Relaxed structures from a DFT study of these cases:
- Au (Fm-3m)
- pseudomorphic Au on bare MgO(100)

They can include metastable forms and reference structures, such as a clean host or a free molecule. Learned potentials proposed many of the starting structures, and made any amorphous part.

Whole layers (AuMg3O3), relaxed in r2SCAN+rVV10 with the first 2 atoms held:
7
Lattice="2.9664 0 0 0 2.9664 0 0 0 26.2" pbc="T T F"
O 0 0 2
Mg 1.483 1.483 2.04
Mg 0 0 4.115
O 1.483 1.483 4.125
O 0 0 6.217
Mg 1.483 1.483 6.236
Au 0 0 8.983

Whole layers (AuMg3O3), relaxed in r2SCAN+rVV10 with the first 2 atoms held:
7
Lattice="2.9664 0 0 0 2.9664 0 0 0 26.2" pbc="T T F"
O 0 0 2
Mg 1.483 1.483 2.04
Mg 0 0 4.119
O 1.483 1.483 4.122
O 0 0 6.229
Mg 1.483 1.483 6.221
Au 1.483 1.483 9.15

Whole layers (AuMg3O3), relaxed in r2SCAN+rVV10 with the first 2 atoms held:
7
Lattice="2.9664 0 0 0 2.9664 0 0 0 26.2" pbc="T T F"
O 0 0 2
Mg 1.483 1.483 2.04
Mg 0 0 4.117
O 1.483 1.483 4.124
O 0 0 6.224
Mg 1.483 1.483 6.229
Au 1.483 0 8.991

Whole layers (AuMg3O3), relaxed in PBEsol with the first 2 atoms held:
7
Lattice="2.9664 0 0 0 2.9664 0 0 0 26.2" pbc="T T F"
O 0 0 2
Mg 1.483 1.483 2.04
Mg 0 0 4.128
O 1.483 1.483 4.141
O 0 0 6.24
Mg 1.483 1.483 6.277
Au 0 0 8.937

Whole layers (AuMg3O3), relaxed in rev-vdW-DF2 with the first 2 atoms held:
7
Lattice="2.9664 0 0 0 2.9664 0 0 0 26.2" pbc="T T F"
O 0 0 2
Mg 1.483 1.483 2.04
Mg 0 0 4.146
O 1.483 1.483 4.156
O 0 0 6.277
Mg 1.483 1.483 6.3
Au 0 0 9.102

Whole layers (Au2Mg3O3), relaxed in r2SCAN+rVV10 with the first 2 atoms held:
8
Lattice="2.9664 0 0 0 2.9664 0 0 0 26.2" pbc="T T F"
O 0 0 2
Mg 1.483 1.483 2.04
Mg 0 0 4.114
O 1.483 1.483 4.128
O 0 0 6.211
Mg 1.483 1.483 6.25
Au 0 0 8.806
Au 1.483 1.483 10.724

Whole layers (Au2Mg3O3), relaxed in r2SCAN+rVV10 with the first 2 atoms held:
8
Lattice="2.9664 0 0 0 2.9664 0 0 0 26.2" pbc="T T F"
O 0 0 2
Mg 1.483 1.483 2.04
Mg 0 0 4.117
O 1.483 1.483 4.125
O 0 0 6.226
Mg 1.483 1.483 6.229
Au 1.483 0 8.983
Au 0 1.483 10.905

Whole layers (Au2Mg3O3), relaxed in r2SCAN+rVV10 with the first 2 atoms held:
8
Lattice="2.9664 0 0 0 2.9664 0 0 0 26.2" pbc="T T F"
O 0 0 2
Mg 1.483 1.483 2.04
Mg 0 0 4.119
O 1.483 1.483 4.123
O 0 0 6.233
Mg 1.483 1.483 6.217
Au 1.483 1.483 9.273
Au 0 0 11.197

Whole layers (Au2Mg3O3), relaxed in PBEsol with the first 2 atoms held:
8
Lattice="2.9664 0 0 0 2.9664 0 0 0 26.2" pbc="T T F"
O 0 0 2
Mg 1.483 1.483 2.04
Mg 0 0 4.125
O 1.483 1.483 4.142
O 0 0 6.233
Mg 1.483 1.483 6.287
Au 0 0 8.776
Au 1.483 1.483 10.663

Whole layers (Au2Mg3O3), relaxed in rev-vdW-DF2 with the first 2 atoms held:
8
Lattice="2.9664 0 0 0 2.9664 0 0 0 26.2" pbc="T T F"
O 0 0 2
Mg 1.483 1.483 2.04
Mg 0 0 4.144
O 1.483 1.483 4.158
O 0 0 6.269
Mg 1.483 1.483 6.314
Au 0 0 8.908
Au 1.483 1.483 10.876

Whole layers (Au3Mg3O3), relaxed in r2SCAN+rVV10 with the first 2 atoms held:
9
Lattice="2.9664 0 0 0 2.9664 0 0 0 26.2" pbc="T T F"
O 0 0 2
Mg 1.483 1.483 2.04
Mg 0 0 4.114
O 1.483 1.483 4.127
O 0 0 6.208
Mg 1.483 1.483 6.248
Au 0 0 8.81
Au 1.483 1.483 10.756
Au 0 0 12.7

Whole layers (Au3Mg3O3), relaxed in r2SCAN+rVV10 with the first 2 atoms held:
9
Lattice="2.9664 0 0 0 2.9664 0 0 0 26.2" pbc="T T F"
O 0 0 2
Mg 1.483 1.483 2.04
Mg 0 0 4.117
O 1.483 1.483 4.125
O 0 0 6.225
Mg 1.483 1.483 6.229
Au 1.483 0 8.975
Au 0 1.483 10.921
Au 1.483 0 12.862

Whole layers (Au3Mg3O3), relaxed in r2SCAN+rVV10 with the first 2 atoms held:
9
Lattice="2.9664 0 0 0 2.9664 0 0 0 26.2" pbc="T T F"
O 0 0 2
Mg 1.483 1.483 2.04
Mg 0 0 4.12
O 1.483 1.483 4.123
O 0 0 6.232
Mg 1.483 1.483 6.218
Au 1.483 1.483 9.243
Au 0 0 11.189
Au 1.483 1.483 13.127

Whole layers (Au3Mg3O3), relaxed in PBEsol with the first 2 atoms held:
9
Lattice="2.9664 0 0 0 2.9664 0 0 0 26.2" pbc="T T F"
O 0 0 2
Mg 1.483 1.483 2.04
Mg 0 0 4.127
O 1.483 1.483 4.142
O 0 0 6.231
Mg 1.483 1.483 6.287
Au 0 0 8.791
Au 1.483 1.483 10.715
Au 0 0 12.624

Whole layers (Au3Mg3O3), relaxed in rev-vdW-DF2 with the first 2 atoms held:
9
Lattice="2.9664 0 0 0 2.9664 0 0 0 26.2" pbc="T T F"
O 0 0 2
Mg 1.483 1.483 2.04
Mg 0 0 4.145
O 1.483 1.483 4.158
O 0 0 6.268
Mg 1.483 1.483 6.313
Au 0 0 8.916
Au 1.483 1.483 10.906
Au 0 0 12.895
